Relaxed crystal structures

NaNiCo2O6 (C2/m), relaxed in r2SCAN+U:
{"group": "C2/m", "cell": {"a": 4.974, "b": 8.294, "c": 5.865, "beta": 107.91}, "sites": [["Na", "2a", 0, 0, 0], ["Ni", "2d", 0, 0.5, 0.5], ["Co", "4h", 0, 0.1671, 0.5], ["O", "4i", 0.2105, 0, 0.6785], ["O", "8j", 0.2306, 0.3324, 0.6702]]}

La2NiCoO6 (P21/c), relaxed in r2SCAN+U:
{"group": "P2_1/n", "cell": {"a": 5.494, "b": 5.43, "c": 7.695, "beta": 89.82}, "sites": [["La", "4e", 0.9961, 0.017, 0.2499], ["Ni", "2b", 0.5, 0, 0], ["Co", "2c", 0, 0.5, 0], ["O", "4e", 0.0641, 0.4941, 0.2429], ["O", "4e", 0.7385, 0.2758, 0.0348], ["O", "4e", 0.2215, 0.2351, 0.9661]]}

Sr2NiIrO6 (P21/c), relaxed in r2SCAN+U:
{"group": "P2_1/n", "cell": {"a": 5.58, "b": 5.548, "c": 7.869, "beta": 89.9}, "sites": [["Sr", "4e", 0.9972, 0.019, 0.2503], ["Ni", "2b", 0.5, 0, 0], ["Ir", "2c", 0, 0.5, 0], ["O", "4e", 0.0495, 0.4962, 0.2425], ["O", "4e", 0.733, 0.2822, 0.0264], ["O", "4e", 0.2161, 0.2309, 0.9741]]}

Ba2NiIrO6 (Fm-3m), relaxed in r2SCAN+U:
{"group": "Fm-3m", "cell": {"a": 8.057}, "sites": [["Ba", "8c", 0.25, 0.25, 0.25], ["Ni", "4b", 0.5, 0.5, 0.5], ["Ir", "4a", 0, 0, 0], ["O", "24e", 0.2409, 0, 0]]}

Sr2NiRhO6 (P21/c), relaxed in r2SCAN+U:
{"group": "P2_1/n", "cell": {"a": 5.553, "b": 5.524, "c": 7.837, "beta": 89.94}, "sites": [["Sr", "4e", 0.9975, 0.0183, 0.2502], ["Ni", "2b", 0.5, 0, 0], ["Rh", "2c", 0, 0.5, 0], ["O", "4e", 0.0458, 0.4972, 0.2435], ["O", "4e", 0.7319, 0.2813, 0.0247], ["O", "4e", 0.2172, 0.2298, 0.9762]]}

Bi2NiCoO6 (I4mm), relaxed in r2SCAN+U:
{"group": "I4mm", "cell": {"a": 5.255, "c": 9.099}, "sites": [["Bi", "4b", 0, 0.5, 0], ["Co", "2a", 0, 0, 0.278], ["Ni", "2a", 0, 0, 0.7969], ["O", "2a", 0, 0, 0.0854], ["O", "2a", 0, 0, 0.5825], ["O", "8c", 0.2505, 0.2505, 0.3502]]}

SrNiCo2O6 (P-1), relaxed in r2SCAN+U:
{"group": "P-1", "cell": {"a": 5.218, "b": 6.921, "c": 7.211, "alpha": 80.13, "beta": 73.03, "gamma": 72.73}, "sites": [["Sr", "2i", 0.2469, 0.188, 0.3197], ["Ni", "2i", 0.2397, 0.5799, 0.9217], ["Co", "2i", 0.0845, 0.1368, 0.8331], ["Co", "2i", 0.4236, 0.6594, 0.3611], ["O", "2i", 0.0968, 0.8559, 0.3464], ["O", "2i", 0.1472, 0.3209, 0.98], ["O", "2i", 0.2352, 0.8583, 0.9182], ["O", "2i", 0.2663, 0.5602, 0.626], ["O", "2i", 0.3743, 0.5183, 0.185], ["O", "2i", 0.4207, 0.1534, 0.6286]]}

SrMgCo2O6 (C2/c), relaxed in r2SCAN+U:
{"group": "C2/c", "cell": {"a": 10.116, "b": 9.258, "c": 5.636, "beta": 105.69}, "sites": [["Sr", "4e", 0, 0.3114, 0.25], ["Mg", "4e", 0, 0.9184, 0.25], ["Co", "8f", 0.2866, 0.0964, 0.2144], ["O", "8f", 0.1053, 0.0876, 0.1244], ["O", "8f", 0.3605, 0.2625, 0.3117], ["O", "8f", 0.3563, 0.0211, 0.9791]]}

K2NiIrO6 (C2/c), relaxed in r2SCAN+U:
{"group": "C2/c", "cell": {"a": 11.262, "b": 10.304, "c": 4.96, "beta": 89.21}, "sites": [["K", "8f", 0.2066, 0.399, 0.6622], ["Ni", "4e", 0, 0.9322, 0.25], ["Ir", "4e", 0, 0.2249, 0.25], ["O", "8f", 0.0874, 0.0664, 0.0718], ["O", "8f", 0.0882, 0.1935, 0.5761], ["O", "8f", 0.1111, 0.3416, 0.1364]]}

K2NiRhO6 (C2/c), relaxed in r2SCAN+U:
{"group": "C2/c", "cell": {"a": 11.258, "b": 10.279, "c": 4.941, "beta": 89.42}, "sites": [["K", "8f", 0.2089, 0.3972, 0.6637], ["Ni", "4e", 0, 0.9327, 0.25], ["Rh", "4e", 0, 0.2254, 0.25], ["O", "8f", 0.0874, 0.0657, 0.0716], ["O", "8f", 0.0876, 0.1931, 0.5784], ["O", "8f", 0.1121, 0.3394, 0.1399]]}

Cs2NiRhO6 (C2/c), relaxed in r2SCAN+U:
{"group": "C2/c", "cell": {"a": 11.925, "b": 12.437, "c": 4.95, "beta": 95}, "sites": [["Cs", "8f", 0.1929, 0.3723, 0.6873], ["Ni", "4e", 0, 0.9437, 0.25], ["Rh", "4e", 0, 0.1847, 0.25], ["O", "8f", 0.0819, 0.0542, 0.0912], ["O", "8f", 0.0844, 0.1607, 0.5974], ["O", "8f", 0.1044, 0.2794, 0.1535]]}

K2NiIrO6 (C2/m), relaxed in r2SCAN+U:
{"group": "C2/m", "cell": {"a": 13.957, "b": 5.837, "c": 7.219, "beta": 95.49}, "sites": [["K", "4i", 0.6398, 0, 0.511], ["K", "4i", 0.7271, 0, 0.0568], ["Ni", "4g", 0, 0.2585, 0], ["Ir", "4i", 0.0638, 0, 0.6866], ["O", "4i", 0.0483, 0, 0.1549], ["O", "4i", 0.5524, 0, 0.1402], ["O", "8j", 0.1042, 0.2409, 0.8558], ["O", "4h", 0, 0.204, 0.5], ["O", "4i", 0.181, 0, 0.5923]]}

La2NiRuO6 (P21/c), relaxed in r2SCAN+U:
{"group": "P2_1/n", "cell": {"a": 5.593, "b": 5.587, "c": 7.884, "beta": 89.81}, "sites": [["La", "4e", 0.9916, 0.0514, 0.2488], ["Ni", "2b", 0.5, 0, 0], ["Ru", "2c", 0, 0.5, 0], ["O", "4e", 0.0846, 0.4917, 0.2466], ["O", "4e", 0.7086, 0.3008, 0.0411], ["O", "4e", 0.2041, 0.2113, 0.9518]]}

NiCo2TeO6 (R3), relaxed in r2SCAN+U:
{"group": "R3", "cell": {"a": 5.17, "c": 13.869}, "sites": [["Co", "3a", 0, 0, 0.352], ["Co", "3a", 0, 0, 0.629], ["Ni", "3a", 0, 0, 0.8351], ["Te", "3a", 0, 0, 0.1438], ["O", "9b", 0.2938, -0.0005, 0.2321], ["O", "9b", 0.6696, 0.9693, 0.7392]]}

Na2NiRhO6 (C2/c), relaxed in r2SCAN+U:
{"group": "C2/c", "cell": {"a": 10.422, "b": 9.284, "c": 4.898, "beta": 86.34}, "sites": [["Na", "8f", 0.2205, 0.3991, 0.6799], ["Ni", "4e", 0, 0.9254, 0.25], ["Rh", "4e", 0, 0.2502, 0.25], ["O", "8f", 0.0951, 0.072, 0.0621], ["O", "8f", 0.0973, 0.2127, 0.5661], ["O", "8f", 0.1194, 0.3744, 0.116]]}

Na2NiRhO6 (R3), relaxed in r2SCAN+U:
{"group": "R3", "cell": {"a": 5.028, "c": 15.687}, "sites": [["Na", "3a", 0, 0, 0.36], ["Na", "3a", 0, 0, 0.6486], ["Rh", "3a", 0, 0, 0.1677], ["Ni", "3a", 0, 0, 0.8394], ["O", "9b", 0.3362, 0.0474, 0.2376], ["O", "9b", 0.6814, 0.9637, 0.7702]]}

Na2NiRhO6 (C2/c), relaxed in r2SCAN+U:
{"group": "C2/c", "cell": {"a": 11.678, "b": 9.42, "c": 4.952, "beta": 102.03}, "sites": [["Na", "4e", 0, 0.5757, 0.25], ["Na", "4c", 0.25, 0.25, 0], ["Ni", "4e", 0, 0.9267, 0.25], ["Rh", "4e", 0, 0.2402, 0.25], ["O", "8f", 0.0853, 0.0727, 0.1153], ["O", "8f", 0.0864, 0.2137, 0.6262], ["O", "8f", 0.1049, 0.3684, 0.1748]]}
